Relaxed structures from a DFT study of gaseous MoClBr4; name: tetrabromochloromolybdenum

They can include metastable forms and fragments. An ion may have rearranged or come apart. Learned potentials proposed many of the starting structures.

The neutral form of MoClBr4 (4 Br, 1 Cl and 1 Mo atoms, doublet), relaxed in ωB97X-D3(BJ):
6
pbc="F F F"
Mo -0.087 0 -0.072
Cl -1.752 0.007 -1.455
Br -0.745 -1.374 1.791
Br -0.387 1.838 1.449
Br 1.343 -1.842 -0.656
Br 1.628 1.37 -1.057

The cation of MoClBr4 (4 Br, 1 Cl and 1 Mo atoms, charge +1, singlet), relaxed in ωB97X-D3(BJ):
6
pbc="F F F"
Mo -0.016 0.034 0.018
Cl -1.881 0.466 -1.105
Br -1.137 -1.879 0.817
Br -0.069 1.69 1.579
Br 1.983 -1.069 0.606
Br 1.121 0.757 -1.915

The anion of MoClBr4 (4 Br, 1 Cl and 1 Mo atoms, charge -1, triplet), relaxed in ωB97X-D3(BJ):
6
pbc="F F F"
Mo -0.022 0 -0.018
Cl -1.719 -0.058 -1.505
Br -1.323 -1.506 1.528
Br 0.045 1.694 1.688
Br 1.738 -1.635 -0.128
Br 1.281 1.504 -1.565
